Relaxed surfaces of CsC15Nb30O6 (Cm)

Miller indices refer to the conventional cell with roughly a = 5.4 Å, b = 9.4 Å, c = 29.8 Å, beta = 93.5°. A slab's termination, or an adsorbate's site, needn't be the most stable one. Unless it was free, the lattice is the bulk crystal's, which may come from another functional.

A (13-1) slab (60 C, 4 Cs, 120 Nb and 24 O atoms), relaxed in r2SCAN with the first 92 atoms held:
208
Lattice="9.4022 0 0 3.1616 29.7982 0 0 0 29.6365" pbc="T T F"
Nb 3.134 1.351 12.486
Nb 6.268 1.351 12.486
Nb 9.402 1.351 12.486
Nb 3.162 26.17 12.792
Nb 6.296 26.17 12.792
Nb 9.43 26.17 12.792
C 1.562 10.079 12.859
C 4.705 10.079 12.859
C 7.835 10.079 12.851
Nb 3.162 21.184 13.099
Nb 6.295 21.183 13.097
Nb 9.431 21.183 13.097
C 1.567 5.142 13.16
C 4.701 5.142 13.16
C 7.835 5.142 13.159
O 3.162 17.622 13.311
O 6.301 17.623 13.319
O 9.425 17.623 13.319
C 1.567 0.166 13.465
C 4.701 0.166 13.465
C 7.835 0.166 13.465
O 3.134 12.505 13.608
O 6.273 12.506 13.617
O 9.397 12.506 13.617
Nb 3.134 8.946 13.834
Nb 6.266 8.946 13.831
Nb 9.404 8.946 13.831
C 4.729 24.987 13.771
C 7.863 24.987 13.771
C 10.997 24.987 13.771
Nb 3.134 3.96 14.138
Nb 6.268 3.96 14.139
Nb 9.402 3.96 14.139
C 7.863 20.048 14.074
C 4.729 20.053 14.073
C 10.997 20.053 14.074
Cs 7.852 15.151 14.368
Nb 3.162 28.778 14.444
Nb 6.296 28.778 14.444
Nb 9.43 28.778 14.444
Nb 7.834 11.42 14.587
Nb 1.566 11.455 14.585
Nb 4.701 11.455 14.585
Nb 3.162 23.806 14.75
Nb 6.296 23.806 14.749
Nb 9.43 23.806 14.75
Nb 1.567 6.489 14.89
Nb 4.701 6.489 14.89
Nb 7.835 6.49 14.89
Nb 3.162 18.853 15.043
Nb 6.287 18.854 15.059
Nb 9.438 18.853 15.058
Nb 1.567 1.518 15.195
Nb 4.701 1.518 15.195
Nb 7.835 1.518 15.195
Nb 4.729 26.336 15.501
Nb 7.863 26.336 15.501
Nb 10.997 26.336 15.501
C 3.134 10.245 15.561
C 6.263 10.246 15.568
C 9.406 10.246 15.568
Nb 4.73 21.35 15.806
Nb 7.863 21.35 15.808
Nb 10.996 21.349 15.806
C 3.134 5.308 15.869
C 6.268 5.308 15.869
C 9.402 5.308 15.869
O 4.724 17.789 16.028
O 7.863 17.789 16.02
O 11.002 17.79 16.028
C 3.134 0.332 16.174
C 6.268 0.332 16.174
C 9.402 0.332 16.174
O 1.572 12.672 16.326
O 4.696 12.672 16.326
O 7.835 12.671 16.317
Nb 1.565 9.112 16.54
Nb 4.702 9.112 16.54
Nb 7.835 9.112 16.544
C 3.162 25.154 16.48
C 6.296 25.154 16.48
C 9.43 25.154 16.48
Nb 1.567 4.126 16.848
Nb 4.701 4.126 16.848
Nb 7.835 4.126 16.848
C 3.162 20.214 16.783
C 6.296 20.219 16.783
C 9.43 20.219 16.783
Cs 3.151 15.317 17.077
Nb 4.729 28.944 17.153
Nb 7.863 28.944 17.153
Nb 10.997 28.944 17.153
O 9.408 11.457 8.145
O 6.286 12.165 8.381
O 3.109 12.265 8.467
Nb 1.646 11.308 9.259
Nb 4.695 11.325 9.339
Nb 7.759 11.3 9.254
Nb 1.577 6.241 9.703
Nb 7.836 6.244 9.708
Nb 4.703 6.287 9.736
Nb 1.566 1.269 10.008
Nb 4.699 1.269 10.008
Nb 7.832 1.268 10.006
C 3.132 9.951 9.974
C 6.272 9.97 10.025
C 9.395 9.934 10.251
Nb 4.73 26.075 10.316
Nb 7.865 26.074 10.315
Nb 10.998 26.075 10.315
C 3.135 5.024 10.363
C 6.273 5.026 10.36
C 9.408 5.018 10.358
C 3.132 0.016 10.645
C 6.266 0.017 10.645
C 9.4 0.018 10.645
Nb 4.726 21.062 10.609
Nb 7.864 21.06 10.607
Nb 10.999 21.061 10.61
O 1.57 12.407 10.9
O 7.845 12.387 10.874
C 3.163 24.824 10.95
O 4.689 12.424 10.958
C 6.297 24.824 10.951
C 9.431 24.824 10.95
Nb 1.575 8.841 11.071
Nb 7.826 8.845 11.08
Nb 4.698 8.873 11.064
C 3.161 19.821 11.248
C 6.297 19.827 11.241
C 9.429 19.825 11.243
Nb 4.704 3.88 11.35
Nb 1.569 3.876 11.358
Nb 7.838 3.875 11.356
Nb 4.727 28.673 11.645
Nb 7.861 28.672 11.646
Nb 10.995 28.672 11.645
Cs 3.172 14.904 11.842
Nb 3.116 11.236 11.903
Nb 6.287 11.28 11.919
Nb 9.404 11.297 11.916
Nb 4.73 23.678 11.94
Nb 7.864 23.679 11.94
Nb 10.998 23.678 11.94
Nb 3.136 6.38 12.221
Nb 6.267 6.38 12.22
Nb 9.402 6.381 12.218
Nb 4.74 18.806 12.404
Nb 7.862 18.805 12.401
Nb 10.987 18.805 12.402
Nb 3.134 11.472 17.241
Nb 6.267 11.497 17.233
Nb 9.402 11.498 17.235
Nb 4.73 23.916 17.418
Nb 7.861 23.917 17.419
Nb 10.998 23.916 17.422
Nb 3.133 6.616 17.699
Nb 6.267 6.617 17.7
Nb 9.402 6.616 17.7
Nb 4.721 19.027 17.739
Nb 7.88 19.027 17.723
Nb 10.985 19.011 17.729
Nb 3.135 1.623 17.993
Nb 6.269 1.623 17.995
Nb 9.402 1.623 17.995
Nb 3.159 26.423 18.282
Nb 6.294 26.417 18.289
Nb 9.429 26.422 18.28
C 1.565 10.471 18.399
C 4.702 10.47 18.401
C 7.835 10.486 18.399
Nb 3.174 21.443 18.568
Nb 6.296 21.421 18.572
Nb 9.417 21.456 18.568
C 1.566 5.471 18.69
C 4.7 5.471 18.689
C 7.834 5.472 18.689
O 6.306 17.859 18.682
O 3.149 17.877 18.752
O 9.434 17.868 18.756
C 1.568 0.481 18.994
C 4.702 0.481 18.994
C 7.836 0.479 18.995
Nb 3.133 9.226 19.033
Nb 6.273 9.241 19.033
Nb 9.398 9.241 19.032
Nb 3.133 4.22 19.324
Nb 6.268 4.22 19.324
Nb 9.401 4.22 19.324
C 4.726 25.273 19.277
C 7.862 25.275 19.278
C 10.993 25.281 19.283
C 11 20.361 19.392
C 4.714 20.345 19.65
Nb 3.164 29.027 19.633
Nb 6.296 29.028 19.632
Nb 9.429 29.027 19.632
C 7.872 20.347 19.652
Cs 7.733 15.522 19.763
Nb 6.294 24.012 19.904
Nb 3.165 24.053 19.927
Nb 9.42 24.061 19.937
Nb 6.288 19.02 20.282
Nb 3.247 18.982 20.383
Nb 9.366 19.011 20.375
O 7.906 17.992 21.159
O 4.71 18.06 21.217
O 10.997 18.799 21.499

A (10-1) slab (60 C, 4 Cs, 120 Nb and 24 O atoms), relaxed in r2SCAN with the first 86 atoms held:
208
Lattice="9.4023 0 0 0 29.9655 0 0 0 28.2042" pbc="T T F"
O 0 12.437 11.932
O 3.139 12.435 11.924
O 6.263 12.435 11.924
Nb 1.576 18.75 12.091
Nb 4.701 18.752 12.105
Nb 7.826 18.75 12.091
C 0 25.016 12.238
C 3.134 25.016 12.238
C 6.268 25.016 12.238
Nb 1.567 1.344 12.377
Nb 4.701 1.344 12.377
Nb 7.835 1.344 12.377
Nb 0 8.896 12.359
Nb 3.132 8.896 12.362
Nb 6.27 8.896 12.362
C 0 20.104 12.841
C 3.134 20.109 12.841
C 6.268 20.109 12.841
Nb 0 3.938 12.97
Nb 3.134 3.938 12.97
Nb 6.268 3.938 12.97
Nb 1.567 26.357 12.985
Nb 4.701 26.357 12.985
Nb 7.835 26.357 12.985
C 1.571 10.188 13.111
C 4.701 10.189 13.119
C 7.831 10.188 13.111
Cs 0 15.233 13.427
Nb 1.568 21.399 13.594
Nb 4.701 21.398 13.592
Nb 7.834 21.399 13.594
Nb 0 28.951 13.578
Nb 3.134 28.951 13.578
Nb 6.268 28.951 13.578
C 1.567 5.279 13.717
C 4.701 5.279 13.717
C 7.835 5.279 13.717
Nb 0 11.522 13.861
Nb 3.134 11.557 13.857
Nb 6.268 11.557 13.857
O 1.562 17.858 14.026
O 4.701 17.859 14.034
O 7.84 17.858 14.026
Nb 0 24.007 14.185
Nb 3.134 24.007 14.185
Nb 6.268 24.007 14.185
C 1.567 0.33 14.324
C 4.701 0.33 14.324
C 7.835 0.33 14.324
Nb 0 6.619 14.464
Nb 3.134 6.619 14.464
Nb 6.268 6.619 14.464
O 1.562 12.766 14.618
O 4.701 12.768 14.626
O 7.84 12.766 14.618
Nb 0 19.082 14.799
Nb 3.125 19.081 14.785
Nb 6.277 19.081 14.785
C 1.567 25.347 14.932
C 4.701 25.347 14.932
C 7.835 25.347 14.932
Nb 0 1.675 15.071
Nb 3.134 1.675 15.071
Nb 6.268 1.675 15.071
Nb 1.569 9.227 15.056
Nb 4.701 9.226 15.053
Nb 7.833 9.227 15.056
C 1.567 20.44 15.534
C 4.701 20.435 15.535
C 7.835 20.44 15.534
Nb 1.567 4.268 15.664
Nb 4.701 4.268 15.664
Nb 7.835 4.268 15.664
Nb 0 26.688 15.679
Nb 3.134 26.688 15.679
Nb 6.268 26.688 15.679
C 0 10.519 15.813
C 3.13 10.519 15.805
C 6.273 10.519 15.805
Cs 4.701 15.564 16.121
Nb 0 21.729 16.286
Nb 3.133 21.73 16.288
Nb 6.269 21.73 16.288
Nb 1.567 29.282 16.272
Nb 4.701 29.282 16.272
Nb 7.835 29.282 16.272
O 1.611 17.67 8.48
O 7.792 17.67 8.48
Nb 0 28.261 8.483
Nb 3.135 28.26 8.486
Nb 6.268 28.26 8.486
C 1.567 29.627 8.851
C 4.701 29.628 8.852
C 7.835 29.627 8.851
O 4.701 17.078 9.045
Nb 0 23.303 9.049
Nb 3.142 23.276 9.063
Nb 6.261 23.276 9.063
Nb 3.165 18.243 9.519
Nb 6.237 18.243 9.519
Nb 0 18.362 9.512
C 1.572 24.614 9.466
C 4.701 24.619 9.466
C 7.83 24.614 9.466
Nb 0 0.889 9.695
Nb 3.134 0.89 9.696
Nb 6.268 0.89 9.696
Nb 1.565 8.564 9.896
Nb 4.701 8.552 9.894
Nb 7.838 8.564 9.896
C 4.701 19.709 9.942
C 1.529 19.758 10.136
C 7.874 19.758 10.136
Nb 0 25.923 10.241
Nb 3.135 25.919 10.241
Nb 6.268 25.919 10.241
C 0 9.899 10.294
C 3.132 9.887 10.292
C 6.271 9.887 10.292
Nb 1.567 3.526 10.395
Nb 4.701 3.527 10.395
Nb 7.835 3.526 10.395
C 0 4.887 10.917
C 3.134 4.887 10.917
C 6.268 4.887 10.917
Nb 0 21.023 10.882
Nb 3.151 20.976 10.851
Nb 6.252 20.976 10.851
Nb 1.567 28.578 10.938
Nb 4.701 28.579 10.94
Nb 7.835 28.578 10.938
Nb 1.563 11.122 11.249
Nb 4.701 11.088 11.239
Nb 7.84 11.122 11.249
Cs 4.701 14.933 11.313
O 0 17.475 11.255
O 3.118 17.452 11.334
O 6.285 17.452 11.334
Nb 1.569 23.626 11.543
Nb 4.701 23.625 11.541
Nb 7.833 23.626 11.543
C 0 0.001 11.652
C 3.134 0.001 11.653
C 6.268 0.001 11.653
Nb 1.568 6.218 11.668
Nb 4.701 6.219 11.67
Nb 7.835 6.218 11.668
C 0 5.599 16.383
C 3.136 5.599 16.384
C 6.266 5.599 16.384
Nb 4.701 11.848 16.514
Nb 1.581 11.865 16.525
Nb 7.821 11.865 16.525
O 0 18.213 16.746
O 3.138 18.212 16.748
O 6.264 18.212 16.748
Nb 1.567 24.387 16.968
Nb 4.701 24.389 16.97
Nb 7.836 24.387 16.968
C 0 0.655 17.086
C 3.134 0.655 17.086
C 6.268 0.655 17.086
Nb 1.567 6.972 17.129
Nb 4.701 6.975 17.129
Nb 7.836 6.972 17.129
O 0 13.155 17.258
O 3.151 13.162 17.323
O 6.251 13.162 17.323
Nb 1.579 19.534 17.413
Nb 4.701 19.536 17.418
Nb 7.824 19.534 17.413
Nb 1.567 2.017 17.623
Nb 4.701 2.016 17.627
Nb 7.835 2.017 17.623
C 0 25.691 17.739
C 3.134 25.692 17.739
C 6.269 25.692 17.739
Nb 0 9.636 17.78
Nb 3.12 9.619 17.781
Nb 6.283 9.619 17.781
Nb 1.566 27.032 18.125
Nb 4.701 27.032 18.125
Nb 7.836 27.032 18.125
Nb 0 4.672 18.336
Nb 3.136 4.665 18.331
Nb 6.266 4.665 18.331
C 4.701 10.835 18.404
C 0 20.746 18.363
C 3.136 20.751 18.369
C 6.266 20.751 18.369
C 1.586 10.886 18.643
C 7.816 10.886 18.643
Cs 0 15.817 18.687
Nb 1.565 22.081 18.762
Nb 4.701 22.081 18.767
Nb 7.837 22.081 18.762
Nb 0 12.267 19.027
Nb 3.052 12.37 19.121
Nb 6.35 12.37 19.121
C 1.567 5.881 19.2
C 4.701 5.88 19.204
C 7.835 5.881 19.2
Nb 3.126 7.233 19.58
Nb 6.276 7.233 19.58
Nb 0 7.263 19.558
O 1.591 13.459 19.75
O 7.811 13.459 19.75
O 4.701 12.793 20.168
